Relaxed crystal structures

As2Te3 (R-3m), no spin, relaxed in r2SCAN:
{"group": "R-3m", "cell": {"a": 4.062, "c": 30.989}, "sites": [["As", "6c", 0, 0, 0.3932], ["Te", "3a", 0, 0, 0], ["Te", "6c", 0, 0, 0.2223]]}

Zn2InAsTe2 (P3m1), relaxed in r2SCAN:
{"group": "P3m1", "cell": {"a": 4.323, "c": 10.6}, "sites": [["Zn", "1a", 0, 0, 0], ["As", "1a", 0, 0, 0.2305], ["In", "1b", "1/3", "2/3", 0.3079], ["Te", "1b", "1/3", "2/3", 0.5799], ["Zn", "1c", "2/3", "1/3", 0.6655], ["Te", "1c", "2/3", "1/3", 0.9127]]}
